Relaxed point defects in Ca3PdSb2 (Pnma)

Each is one defect in a periodic cell, named by the atoms that it adds and removes. Nearby atoms may have rearranged, and its site needn't be the most stable one. Unless it was free, the lattice is the bulk crystal's, which may come from another functional.

One Ca vacancy (Ca35Pd12Sb24, charge -2), relaxed in r2SCAN+rVV10:
71
Lattice="0 0 11.7836 12.2487 0 0 0 13.68 0" pbc="T T T"
Sb 9.903 1.138 0.046
Sb 9.898 5.696 0.003
Sb 9.892 10.26 0.002
Sb 2.382 3.477 0.064
Sb 2.382 12.491 0.068
Ca 4.531 1.139 0.462
Ca 4.671 5.698 0.588
Ca 4.668 10.261 0.589
Ca 0.652 1.144 1.449
Pd 7.621 1.141 1.538
Ca 0.64 5.701 1.462
Ca 0.641 10.267 1.462
Pd 7.658 5.708 1.554
Pd 7.652 10.257 1.554
Sb 6.231 3.431 2.228
Sb 6.231 12.537 2.23
Sb 6.227 7.982 2.271
Ca 9.446 3.416 2.365
Ca 9.453 7.981 2.374
Ca 9.445 12.54 2.365
Ca 3.306 3.443 3.445
Ca 3.305 12.518 3.443
Ca 3.325 7.982 3.544
Sb 0.098 7.981 3.648
Sb 0.076 3.43 3.673
Sb 0.076 12.53 3.671
Pd 1.482 1.138 4.295
Ca 6.775 1.145 4.389
Pd 1.511 5.704 4.358
Ca 6.756 5.681 4.436
Pd 1.508 10.258 4.36
Ca 6.756 10.287 4.435
Ca 10.77 1.137 5.307
Ca 10.781 5.683 5.295
Ca 10.779 10.275 5.296
Sb 3.831 1.14 5.635
Sb 8.466 3.423 5.912
Sb 3.756 5.691 5.888
Sb 8.491 7.979 5.9
Sb 3.759 10.277 5.885
Sb 8.462 12.536 5.914
Ca 1.479 7.982 6.529
Ca 1.536 3.306 6.567
Ca 1.534 12.658 6.567
Ca 5.479 7.978 7.33
Ca 5.429 3.349 7.355
Ca 5.429 12.605 7.357
Pd 10.724 3.418 7.466
Pd 10.738 7.98 7.461
Pd 10.722 12.544 7.467
Sb 12.163 5.682 8.149
Sb 12.163 10.278 8.15
Sb 12.136 1.141 8.175
Ca 8.901 1.142 8.253
Ca 8.928 5.692 8.262
Ca 8.928 10.269 8.263
Ca 2.8 5.668 9.428
Ca 2.799 10.298 9.429
Sb 5.999 1.139 9.506
Sb 6.03 5.707 9.491
Sb 6.029 10.25 9.491
Pd 4.612 3.476 10.234
Pd 4.6 7.98 10.2
Pd 4.614 12.483 10.238
Ca 11.686 3.378 10.349
Ca 11.628 7.978 10.331
Ca 11.686 12.577 10.349
Ca 7.566 3.402 11.148
Ca 7.565 12.564 11.148
Ca 7.589 7.982 11.168
Sb 2.357 7.984 11.746

One Ca vacancy (Ca35Pd12Sb24, charge -1, atomic moments summing to 0.6 μB), relaxed in r2SCAN+rVV10:
71
Lattice="0 0 11.7836 12.2487 0 0 0 13.68 0" pbc="T T T"
Sb 9.9 1.137 0.043
Sb 2.393 3.468 0.036
Sb 9.893 5.694 0
Sb 9.888 10.261 0
Sb 2.392 12.491 0.039
Ca 4.562 1.139 0.509
Ca 4.687 5.696 0.603
Ca 4.683 10.26 0.604
Ca 0.642 1.143 1.452
Pd 7.628 1.139 1.543
Ca 0.631 5.698 1.463
Ca 0.631 10.266 1.464
Pd 7.66 5.705 1.557
Pd 7.653 10.253 1.56
Sb 6.236 3.43 2.239
Sb 6.232 12.534 2.236
Sb 6.228 7.979 2.277
Ca 9.452 3.418 2.366
Ca 9.459 7.981 2.373
Ca 9.449 12.54 2.366
Ca 3.311 3.448 3.458
Ca 3.309 12.512 3.457
Sb 0.101 7.981 3.641
Ca 3.329 7.981 3.552
Sb 0.081 3.43 3.664
Sb 0.079 12.531 3.664
Pd 1.483 1.141 4.289
Ca 6.777 1.143 4.389
Pd 1.51 5.706 4.356
Ca 6.753 5.682 4.44
Pd 1.508 10.259 4.357
Ca 6.751 10.285 4.44
Ca 10.773 1.138 5.306
Ca 10.783 5.682 5.291
Ca 10.782 10.276 5.294
Sb 3.829 1.14 5.626
Sb 8.461 3.426 5.926
Sb 3.748 5.692 5.896
Sb 8.489 7.98 5.914
Sb 3.75 10.273 5.891
Sb 8.459 12.537 5.929
Ca 1.468 7.982 6.521
Ca 1.531 3.301 6.563
Ca 1.532 12.663 6.564
Ca 5.418 3.351 7.325
Ca 5.468 7.979 7.313
Ca 5.416 12.608 7.326
Pd 10.722 3.417 7.468
Pd 10.738 7.981 7.463
Pd 10.724 12.546 7.467
Sb 12.158 5.682 8.146
Sb 12.159 10.278 8.148
Sb 12.137 1.141 8.178
Ca 8.911 1.145 8.262
Ca 8.933 5.695 8.27
Ca 8.934 10.273 8.271
Ca 2.796 5.671 9.392
Ca 2.796 10.295 9.392
Sb 5.976 1.142 9.504
Sb 6.022 5.702 9.495
Sb 6.02 10.261 9.495
Pd 4.611 3.463 10.233
Pd 4.61 7.984 10.202
Pd 4.611 12.506 10.235
Ca 11.675 3.38 10.345
Ca 11.618 7.978 10.332
Ca 11.674 12.575 10.346
Ca 7.577 3.399 11.167
Ca 7.601 7.981 11.184
Ca 7.574 12.564 11.166
Sb 2.371 7.978 11.73

One interstitial Ca atom (Ca37Pd12Sb24, charge +2), relaxed in r2SCAN+rVV10:
73
Lattice="0 0 11.7836 12.2487 0 0 0 13.68 0" pbc="T T T"
Sb 9.859 5.684 0.045
Sb 9.855 10.259 0.049
Ca 5.016 1.135 0.128
Sb 2.446 3.351 0.069
Sb 2.448 12.608 0.073
Ca 4.656 5.71 0.569
Ca 4.656 10.237 0.567
Ca 0.471 1.137 1.375
Ca 0.618 5.696 1.444
Ca 0.616 10.261 1.442
Pd 7.59 1.135 1.578
Pd 7.592 5.684 1.565
Pd 7.589 10.267 1.572
Sb 6.149 3.385 2.272
Sb 6.173 7.976 2.278
Sb 6.148 12.57 2.272
Ca 9.417 3.434 2.393
Ca 9.409 7.973 2.378
Ca 9.414 12.516 2.395
Ca 3.695 1.137 2.55
Sb 0.123 3.405 3.624
Sb 0.044 7.975 3.612
Ca 3.268 7.975 3.552
Sb 0.117 12.543 3.626
Ca 3.329 3.869 3.677
Ca 3.322 12.079 3.664
Pd 1.539 1.128 4.215
Ca 6.784 5.737 4.446
Pd 1.422 5.755 4.422
Pd 1.421 10.193 4.421
Ca 6.781 10.219 4.449
Ca 6.837 1.141 4.51
Ca 10.784 1.137 5.274
Ca 10.749 5.703 5.291
Ca 10.747 10.245 5.294
Sb 3.784 1.141 5.746
Sb 8.512 3.433 5.873
Sb 8.481 7.973 5.932
Sb 8.512 12.517 5.866
Sb 3.701 5.779 6.006
Sb 3.697 10.179 6.006
Ca 1.442 3.405 6.53
Ca 1.442 12.551 6.527
Ca 1.396 7.978 6.565
Ca 5.485 3.474 7.256
Ca 5.484 12.474 7.25
Ca 5.51 7.973 7.384
Pd 10.73 3.416 7.46
Pd 10.712 7.979 7.497
Pd 10.727 12.539 7.461
Ca 8.953 1.136 8.218
Sb 12.15 1.136 8.162
Sb 12.122 5.685 8.182
Sb 12.123 10.269 8.185
Ca 8.908 5.699 8.259
Ca 8.908 10.255 8.257
Sb 6.054 1.135 9.216
Ca 2.776 1.136 9.402
Ca 2.785 5.696 9.412
Ca 2.785 10.259 9.412
Sb 6.019 5.693 9.516
Sb 6.018 10.256 9.509
Pd 4.602 3.411 10.125
Pd 4.601 12.541 10.121
Pd 4.6 7.975 10.231
Ca 11.604 3.418 10.351
Ca 11.587 7.974 10.372
Ca 11.604 12.528 10.355
Ca 7.601 3.46 11.13
Ca 7.599 12.493 11.131
Ca 7.572 7.977 11.182
Sb 9.794 1.135 11.778
Sb 2.343 7.976 11.762

One interstitial Pd atom (Ca36Pd13Sb24, charge +2), relaxed in r2SCAN+rVV10:
73
Lattice="0 0 11.7836 12.2487 0 0 0 13.68 0" pbc="T T T"
Sb 9.849 10.262 0.029
Sb 9.877 1.196 0.12
Sb 9.884 5.657 0.117
Ca 4.624 1.125 0.561
Ca 4.626 5.711 0.56
Ca 4.64 10.257 0.562
Pd 11.225 3.423 1.134
Ca 0.701 1.061 1.396
Ca 0.703 5.786 1.4
Ca 0.628 10.263 1.395
Pd 7.612 10.255 1.542
Pd 7.598 1.126 1.553
Pd 7.606 5.706 1.554
Sb 6.126 3.421 2.243
Sb 6.207 7.984 2.241
Sb 6.204 12.533 2.241
Ca 9.414 7.997 2.431
Ca 9.412 12.53 2.433
Ca 9.135 3.42 2.774
Ca 3.275 3.412 3.467
Ca 3.316 7.976 3.491
Ca 3.316 12.522 3.491
Sb 0.065 3.419 3.593
Sb 0.089 8 3.615
Sb 0.09 12.528 3.614
Pd 1.485 1.142 4.305
Pd 1.481 5.704 4.308
Pd 1.506 10.262 4.315
Ca 6.697 1.116 4.447
Ca 6.752 10.264 4.437
Ca 6.694 5.729 4.45
Ca 10.755 1.115 5.259
Ca 10.755 5.726 5.258
Ca 10.756 10.263 5.28
Sb 3.717 1.131 5.84
Sb 3.716 5.694 5.844
Sb 3.741 10.253 5.843
Sb 8.423 3.421 5.934
Sb 8.469 7.977 5.879
Sb 8.47 12.545 5.88
Ca 1.437 3.422 6.482
Ca 1.443 8.002 6.506
Ca 1.441 12.524 6.503
Ca 5.44 3.417 7.341
Ca 5.473 7.98 7.327
Ca 5.476 12.537 7.328
Pd 10.724 3.416 7.378
Pd 10.7 7.987 7.445
Pd 10.699 12.531 7.447
Sb 12.128 1.12 8.109
Sb 12.127 5.716 8.105
Ca 8.898 1.149 8.229
Ca 8.899 5.698 8.226
Ca 8.894 10.264 8.241
Sb 12.119 10.261 8.156
Ca 2.798 1.143 9.362
Ca 2.796 5.69 9.361
Ca 2.792 10.256 9.357
Sb 6.024 1.139 9.506
Sb 6.023 5.7 9.5
Sb 6.016 10.259 9.495
Pd 4.625 3.423 10.21
Ca 11.683 3.416 10.173
Pd 4.606 7.982 10.183
Pd 4.608 12.542 10.185
Ca 11.601 7.963 10.325
Ca 11.6 12.549 10.33
Ca 7.605 3.422 11.202
Ca 7.564 7.972 11.152
Ca 7.564 12.551 11.154
Sb 2.36 3.421 11.721
Sb 2.361 7.999 11.697
Sb 2.362 12.518 11.699

One interstitial Pd atom (Ca36Pd13Sb24, charge -2), loosely relaxed in r2SCAN+rVV10:
73
Lattice="0 0 11.7836 12.2487 0 0 0 13.68 0" pbc="T T T"
Sb 9.863 10.245 0.002
Ca 4.739 1.138 0.596
Ca 4.638 5.699 0.616
Ca 4.648 10.258 0.618
Ca 0.844 1.136 1.362
Ca 0.6 5.684 1.444
Pd 7.592 5.738 1.539
Ca 0.604 10.274 1.46
Pd 7.702 1.143 1.616
Pd 7.601 10.228 1.561
Sb 6.215 3.424 2.269
Sb 6.199 7.985 2.292
Sb 6.215 12.542 2.28
Ca 9.434 7.972 2.385
Pd 10.611 1.178 2.49
Ca 9.357 3.594 2.464
Ca 9.372 12.399 2.464
Ca 3.337 3.424 3.533
Ca 3.3 7.977 3.513
Ca 3.332 12.526 3.534
Sb 0.072 3.386 3.595
Sb 0.068 7.969 3.63
Sb 0.072 12.548 3.619
Pd 1.557 1.13 4.284
Pd 1.549 5.694 4.292
Pd 1.543 10.241 4.306
Ca 6.895 1.144 4.445
Ca 6.77 5.702 4.46
Ca 6.771 10.261 4.47
Ca 10.696 1.13 5.321
Ca 10.795 5.68 5.288
Ca 10.791 10.266 5.292
Sb 3.785 1.143 5.857
Sb 3.765 5.722 5.891
Sb 8.494 7.963 5.928
Sb 3.766 10.253 5.896
Sb 8.464 3.449 6.018
Sb 8.462 12.498 6.02
Ca 1.459 3.414 6.468
Ca 1.459 7.986 6.494
Ca 1.459 12.549 6.48
Ca 5.479 3.424 7.333
Ca 5.478 12.535 7.334
Ca 5.493 7.976 7.356
Pd 10.756 3.434 7.488
Pd 10.74 7.989 7.473
Pd 10.75 12.541 7.496
Sb 12.179 1.146 8.151
Sb 12.17 5.712 8.164
Sb 12.163 10.26 8.17
Ca 8.934 1.143 8.313
Ca 8.934 5.714 8.301
Ca 8.932 10.244 8.303
Ca 2.814 1.14 9.387
Ca 2.813 5.711 9.382
Ca 2.81 10.256 9.387
Sb 6.011 1.137 9.487
Sb 6.016 5.713 9.532
Sb 6.017 10.247 9.529
Pd 4.629 3.42 10.184
Pd 4.587 7.98 10.231
Pd 4.628 12.54 10.192
Ca 11.595 3.405 10.354
Ca 11.605 7.981 10.352
Ca 11.599 12.544 10.357
Ca 7.58 3.414 11.177
Ca 7.577 7.986 11.181
Ca 7.581 12.543 11.184
Sb 9.802 1.129 11.648
Sb 2.388 3.446 11.708
Sb 2.39 12.515 11.72
Sb 9.857 5.717 11.767
Sb 2.344 7.984 11.77

One interstitial Pd atom (Ca36Pd13Sb24, charge +1, atomic moments summing to 0.6 μB), relaxed in r2SCAN+rVV10:
73
Lattice="0 0 11.7836 12.2487 0 0 0 13.68 0" pbc="T T T"
Sb 9.856 10.26 0.01
Sb 9.884 1.178 0.097
Sb 9.884 5.664 0.093
Ca 4.619 1.126 0.567
Ca 4.62 5.71 0.565
Ca 4.635 10.258 0.568
Pd 11.226 3.421 1.122
Ca 0.692 1.068 1.408
Ca 0.691 5.777 1.409
Ca 0.627 10.262 1.404
Pd 7.615 10.257 1.54
Pd 7.598 1.128 1.553
Pd 7.601 5.706 1.554
Sb 6.118 3.421 2.242
Sb 6.2 7.987 2.246
Sb 6.199 12.532 2.245
Ca 9.419 7.989 2.398
Ca 9.418 12.53 2.4
Ca 9.134 3.42 2.756
Ca 3.27 3.416 3.488
Ca 3.309 7.982 3.506
Ca 3.311 12.527 3.506
Sb 0.063 3.419 3.6
Sb 0.084 8.001 3.614
Sb 0.085 12.522 3.614
Pd 1.483 1.144 4.305
Pd 1.481 5.697 4.306
Pd 1.508 10.261 4.315
Ca 6.702 1.12 4.441
Ca 6.701 5.726 4.444
Ca 6.752 10.264 4.433
Ca 10.755 5.726 5.25
Ca 10.755 1.113 5.251
Ca 10.755 10.26 5.277
Sb 3.727 1.133 5.852
Sb 8.424 3.419 5.929
Sb 3.726 5.704 5.855
Sb 8.465 7.977 5.882
Sb 3.748 10.258 5.858
Sb 8.465 12.543 5.884
Ca 1.44 3.422 6.47
Ca 1.443 8.002 6.495
Ca 1.443 12.524 6.495
Ca 5.451 3.417 7.343
Ca 5.478 7.977 7.336
Ca 5.478 12.538 7.336
Pd 10.723 3.419 7.375
Pd 10.698 7.985 7.445
Pd 10.699 12.534 7.446
Sb 12.13 1.123 8.104
Sb 12.129 5.716 8.101
Ca 8.899 1.149 8.23
Ca 8.899 5.694 8.229
Ca 8.898 10.261 8.244
Sb 12.12 10.261 8.153
Ca 2.798 1.146 9.375
Ca 2.798 5.692 9.373
Ca 2.793 10.259 9.367
Sb 6.029 1.14 9.509
Sb 6.029 5.697 9.508
Sb 6.018 10.259 9.5
Pd 4.623 3.42 10.21
Ca 11.676 3.418 10.17
Pd 4.605 7.979 10.188
Pd 4.606 12.542 10.189
Ca 11.597 7.962 10.323
Ca 11.597 12.552 10.326
Ca 7.627 3.421 11.206
Ca 7.569 7.971 11.156
Ca 7.569 12.552 11.157
Sb 2.353 3.422 11.725
Sb 2.353 8.003 11.702
Sb 2.354 12.518 11.704

One interstitial Pd atom (Ca36Pd13Sb24, charge -1, atomic moments summing to 0.4 μB), relaxed in r2SCAN+rVV10:
73
Lattice="0 0 11.7836 12.2487 0 0 0 13.68 0" pbc="T T T"
Sb 9.868 5.707 0.012
Sb 9.87 10.244 0.016
Ca 4.744 1.137 0.579
Ca 4.645 5.7 0.606
Ca 4.652 10.256 0.604
Ca 0.912 1.135 1.357
Ca 0.613 5.686 1.447
Pd 7.594 5.734 1.548
Ca 0.615 10.273 1.452
Pd 7.692 1.146 1.61
Pd 7.602 10.236 1.555
Sb 6.203 3.423 2.27
Sb 6.197 7.986 2.286
Sb 6.205 12.542 2.275
Ca 9.429 7.978 2.382
Pd 10.695 1.18 2.457
Ca 9.347 3.566 2.484
Ca 9.364 12.425 2.468
Ca 3.333 3.427 3.543
Ca 3.302 7.978 3.52
Ca 3.334 12.53 3.546
Sb 0.071 3.394 3.602
Sb 0.073 7.976 3.631
Sb 0.075 12.553 3.608
Pd 1.538 1.137 4.295
Pd 1.526 5.704 4.315
Pd 1.523 10.246 4.32
Ca 6.869 1.143 4.444
Ca 6.746 5.706 4.458
Ca 6.753 10.263 4.46
Ca 10.689 1.133 5.317
Ca 10.798 5.685 5.305
Ca 10.794 10.27 5.3
Sb 3.769 1.143 5.866
Sb 3.753 5.709 5.889
Sb 8.495 7.975 5.906
Sb 3.754 10.253 5.887
Sb 8.465 3.46 5.998
Sb 8.465 12.495 5.994
Ca 1.447 3.412 6.482
Ca 1.455 7.982 6.501
Ca 1.448 12.55 6.485
Ca 5.48 3.424 7.335
Ca 5.487 7.976 7.349
Ca 5.481 12.532 7.331
Pd 10.747 3.424 7.489
Pd 10.733 7.981 7.467
Pd 10.744 12.536 7.491
Sb 12.169 1.14 8.156
Sb 12.159 5.705 8.17
Sb 12.155 10.255 8.17
Ca 8.932 1.139 8.307
Ca 8.928 5.708 8.29
Ca 8.927 10.249 8.286
Ca 2.818 1.14 9.385
Ca 2.812 5.712 9.385
Ca 2.811 10.249 9.384
Sb 6.018 1.137 9.48
Sb 6.024 5.715 9.527
Sb 6.024 10.242 9.522
Pd 4.637 3.42 10.187
Pd 4.589 7.978 10.23
Pd 4.637 12.535 10.188
Ca 11.601 3.402 10.363
Ca 11.614 7.977 10.356
Ca 11.603 12.546 10.362
Ca 7.583 3.416 11.185
Ca 7.58 7.984 11.185
Ca 7.58 12.543 11.186
Sb 9.809 1.132 11.669
Sb 2.395 3.453 11.71
Sb 2.4 12.505 11.713
Sb 2.351 7.982 11.78

One interstitial Sb atom (Ca36Pd12Sb25, charge +1), relaxed in r2SCAN+rVV10:
73
Lattice="0 0 11.7836 12.2487 0 0 0 13.68 0" pbc="T T T"
Sb 2.416 3.519 0.032
Sb 2.444 12.478 0.082
Ca 4.775 5.748 0.483
Ca 4.761 10.215 0.543
Ca 4.73 1.138 0.758
Pd 7.742 1.128 1.407
Ca 0.6 5.764 1.395
Ca 0.647 10.216 1.389
Ca 0.692 1.158 1.462
Pd 7.689 5.705 1.519
Pd 7.708 10.217 1.494
Sb 6.377 3.414 2.213
Ca 9.552 3.397 2.227
Sb 6.269 7.964 2.228
Sb 6.399 12.5 2.19
Ca 9.578 12.519 2.17
Ca 9.455 7.97 2.335
Ca 3.274 3.802 3.198
Ca 3.355 12.377 3.335
Ca 3.352 7.99 3.441
Sb 0.115 3.406 3.599
Sb 0.068 7.999 3.585
Sb 0.128 12.555 3.586
Pd 1.513 10.202 4.233
Ca 7.216 1.073 4.294
Pd 1.477 5.789 4.273
Ca 6.799 5.664 4.418
Ca 6.819 10.282 4.398
Pd 1.565 1.116 4.479
Sb 4.247 1.361 4.56
Ca 10.752 5.697 5.225
Ca 10.749 10.254 5.238
Ca 10.85 1.116 5.307
Sb 3.809 10.278 5.746
Sb 3.777 5.737 5.797
Sb 8.494 7.969 5.842
Sb 8.529 3.399 5.959
Sb 8.527 12.509 6.014
Ca 1.411 3.691 6.41
Ca 1.356 12.197 6.421
Ca 1.496 8 6.455
Sb 2.822 1.066 6.957
Ca 5.364 3.3 7.233
Ca 5.497 7.99 7.254
Ca 5.385 12.622 7.285
Pd 10.71 7.969 7.403
Pd 10.802 3.369 7.47
Pd 10.803 12.567 7.509
Sb 12.141 5.745 8.122
Ca 8.892 1.138 8.24
Sb 12.229 1.128 8.18
Ca 8.921 5.698 8.2
Ca 8.925 10.219 8.237
Sb 12.138 10.184 8.159
Ca 2.835 5.697 9.339
Sb 6.03 5.683 9.378
Ca 2.823 10.276 9.41
Sb 6.021 10.259 9.41
Sb 5.977 1.137 9.521
Ca 2.741 1.143 9.863
Pd 4.633 7.972 10.135
Pd 4.653 3.444 10.243
Ca 11.683 3.49 10.317
Ca 11.651 7.948 10.315
Pd 4.66 12.508 10.265
Ca 11.694 12.462 10.343
Ca 7.613 3.44 11.058
Ca 7.602 7.966 11.1
Ca 7.629 12.509 11.051
Sb 9.971 1.132 11.612
Sb 9.898 5.696 11.734
Sb 2.41 7.973 11.722
Sb 9.922 10.214 11.719

One interstitial Sb atom (Ca36Pd12Sb25, charge +3), loosely relaxed in r2SCAN+rVV10:
73
Lattice="0 0 11.7836 12.2487 0 0 0 13.68 0" pbc="T T T"
Sb 2.479 3.408 0.047
Sb 9.858 10.243 0.027
Sb 6.948 3.42 0.244
Ca 4.607 1.036 0.646
Ca 4.605 5.765 0.648
Ca 4.648 10.246 0.632
Ca 0.619 10.249 1.442
Ca 0.635 1.11 1.468
Ca 0.629 5.703 1.466
Pd 7.607 10.242 1.568
Pd 7.551 1.202 1.657
Pd 7.554 5.618 1.664
Ca 9.491 3.401 2.256
Sb 6.24 7.94 2.305
Sb 6.238 12.55 2.303
Ca 9.46 7.984 2.389
Ca 9.456 12.497 2.392
Sb 6.143 3.41 2.827
Ca 3.304 7.955 3.534
Ca 3.304 12.531 3.539
Sb 0.015 3.405 3.64
Ca 3.153 3.402 3.557
Sb 0.09 7.953 3.627
Sb 0.087 12.531 3.623
Pd 1.455 1.124 4.35
Pd 1.492 10.241 4.299
Pd 1.455 5.676 4.352
Ca 6.726 10.248 4.428
Ca 6.764 0.981 4.651
Ca 6.757 5.834 4.652
Ca 10.754 1.142 5.285
Ca 10.755 5.663 5.29
Ca 10.831 10.243 5.26
Sb 8.531 8.067 5.842
Sb 3.728 10.246 5.825
Sb 8.536 12.419 5.838
Sb 3.693 1.113 5.905
Sb 3.701 5.703 5.901
Sb 8.393 3.4 6.136
Ca 1.393 3.408 6.532
Ca 1.456 7.97 6.512
Ca 1.453 12.521 6.514
Ca 5.358 3.403 7.3
Ca 5.412 8.051 7.329
Ca 5.416 12.434 7.329
Pd 10.794 8.014 7.411
Pd 10.798 12.476 7.41
Pd 10.602 3.412 7.679
Ca 8.89 0.745 8.126
Ca 8.893 6.062 8.136
Sb 12.082 1.148 8.197
Sb 12.084 5.668 8.203
Sb 12.176 10.243 8.183
Ca 8.95 10.244 8.283
Ca 2.786 1.144 9.415
Ca 2.789 5.672 9.417
Ca 2.784 10.244 9.435
Sb 6.016 1.076 9.451
Sb 6.018 5.729 9.46
Sb 6.009 10.241 9.529
Ca 8.354 3.398 9.585
Pd 4.602 7.952 10.225
Pd 4.6 12.533 10.228
Pd 4.83 3.4 10.349
Ca 11.738 3.397 10.441
Ca 11.616 7.991 10.354
Ca 11.613 12.493 10.351
Ca 7.556 7.996 11.204
Ca 7.556 12.495 11.201
Sb 9.787 1.104 11.779
Sb 9.782 5.689 11.771
Sb 2.362 7.964 11.773
Sb 2.353 12.528 11.763

One interstitial Sb atom (Ca36Pd12Sb25, charge -1), loosely relaxed in r2SCAN+rVV10:
73
Lattice="0 0 11.7836 12.2487 0 0 0 13.68 0" pbc="T T T"
Sb 2.413 3.494 0.008
Sb 2.421 12.476 0.026
Ca 4.762 5.726 0.506
Ca 4.758 10.233 0.519
Ca 4.707 1.136 0.756
Ca 0.631 5.748 1.391
Ca 0.644 10.224 1.395
Ca 0.703 1.145 1.46
Pd 7.707 1.136 1.469
Pd 7.718 5.733 1.48
Pd 7.721 10.216 1.487
Sb 6.338 3.488 2.157
Sb 6.262 7.974 2.218
Sb 6.344 12.47 2.17
Ca 9.53 3.441 2.272
Ca 9.458 7.974 2.343
Ca 9.541 12.505 2.266
Ca 3.309 3.657 3.264
Ca 3.342 12.357 3.318
Ca 3.356 7.982 3.459
Sb 0.131 3.419 3.587
Sb 0.079 7.987 3.584
Sb 0.148 12.545 3.589
Pd 1.673 1.145 4.306
Ca 7.328 1.122 4.257
Pd 1.5 5.77 4.263
Pd 1.517 10.199 4.26
Ca 6.79 5.654 4.389
Ca 6.792 10.292 4.393
Sb 4.434 1.193 4.583
Ca 10.766 5.695 5.241
Ca 10.769 10.258 5.244
Ca 10.999 1.135 5.339
Sb 3.776 5.708 5.801
Sb 8.487 7.972 5.838
Sb 3.786 10.26 5.803
Sb 8.547 3.427 5.921
Sb 8.549 12.509 5.925
Ca 1.334 3.673 6.441
Ca 1.485 7.984 6.463
Ca 1.321 12.271 6.457
Sb 2.791 1.116 6.811
Ca 5.35 3.236 7.201
Ca 5.355 12.709 7.214
Ca 5.503 7.971 7.261
Pd 10.697 7.976 7.413
Pd 10.762 3.408 7.507
Pd 10.755 12.54 7.519
Ca 8.873 1.135 8.21
Ca 8.918 5.692 8.208
Sb 12.134 5.756 8.151
Sb 12.13 10.192 8.165
Ca 8.916 10.254 8.215
Sb 12.04 1.132 8.341
Ca 2.839 5.675 9.345
Sb 6.034 5.669 9.393
Ca 2.836 10.284 9.356
Sb 6.031 10.279 9.395
Sb 6.006 1.135 9.536
Ca 2.712 1.14 9.748
Pd 4.644 7.975 10.127
Pd 4.653 3.431 10.233
Pd 4.654 12.52 10.234
Ca 11.662 7.969 10.323
Ca 11.648 3.456 10.367
Ca 11.654 12.488 10.377
Ca 7.641 3.42 11.082
Ca 7.61 7.978 11.096
Ca 7.637 12.534 11.09
Sb 9.928 5.725 11.731
Sb 2.419 7.982 11.712
Sb 9.93 10.217 11.737
Sb 9.949 1.133 11.776

One interstitial Sb atom (Ca36Pd12Sb25, charge +2, atomic moments summing to 0.4 μB), loosely relaxed in r2SCAN+rVV10:
73
Lattice="0 0 11.7836 12.2487 0 0 0 13.68 0" pbc="T T T"
Sb 9.858 10.241 0.014
Sb 2.448 3.406 0.083
Sb 6.78 3.414 0.225
Ca 4.659 10.247 0.629
Ca 4.609 1.046 0.653
Ca 4.598 5.761 0.66
Ca 0.612 10.249 1.446
Ca 0.616 1.096 1.469
Ca 0.615 5.718 1.466
Pd 7.557 1.194 1.638
Pd 7.554 5.637 1.629
Pd 7.609 10.243 1.564
Ca 9.474 3.411 2.126
Sb 6.233 7.948 2.307
Sb 6.232 12.546 2.303
Ca 9.458 7.976 2.374
Ca 9.454 12.505 2.381
Sb 6.187 3.416 2.856
Ca 3.304 7.957 3.54
Ca 3.301 12.528 3.54
Sb -0.001 3.409 3.627
Ca 3.166 3.403 3.555
Sb 0.083 7.954 3.636
Sb 0.08 12.524 3.636
Pd 1.445 1.129 4.346
Pd 1.493 10.24 4.305
Pd 1.453 5.671 4.352
Ca 6.729 10.248 4.426
Ca 6.773 0.985 4.637
Ca 6.773 5.834 4.648
Ca 10.741 1.164 5.276
Ca 10.741 5.644 5.29
Ca 10.823 10.24 5.263
Sb 3.732 10.242 5.835
Sb 8.533 12.426 5.84
Sb 3.707 1.105 5.877
Sb 3.713 5.707 5.886
Sb 8.525 8.062 5.863
Sb 8.385 3.399 6.206
Ca 1.415 3.405 6.53
Ca 1.464 7.962 6.511
Ca 1.459 12.53 6.509
Ca 5.345 3.402 7.325
Ca 5.415 8.036 7.335
Ca 5.408 12.446 7.327
Pd 10.794 8.011 7.411
Pd 10.791 12.479 7.405
Pd 10.619 3.408 7.702
Ca 8.886 0.766 8.126
Sb 12.095 1.136 8.181
Sb 12.103 5.672 8.184
Ca 8.899 6.038 8.155
Sb 12.184 10.246 8.175
Ca 8.961 10.247 8.299
Ca 2.791 1.151 9.404
Ca 2.798 5.654 9.404
Ca 2.794 10.245 9.43
Sb 6.015 1.072 9.455
Sb 6.019 5.72 9.478
Sb 6.02 10.243 9.53
Ca 8.414 3.388 9.714
Pd 4.604 7.954 10.223
Pd 4.601 12.529 10.222
Pd 4.712 3.393 10.316
Ca 11.628 7.991 10.348
Ca 11.619 12.499 10.35
Ca 11.765 3.398 10.441
Ca 7.558 7.98 11.21
Ca 7.56 12.518 11.206
Sb 9.848 1.082 11.778
Sb 9.844 5.723 11.754
Sb 2.366 7.969 11.772
Sb 2.358 12.525 11.764
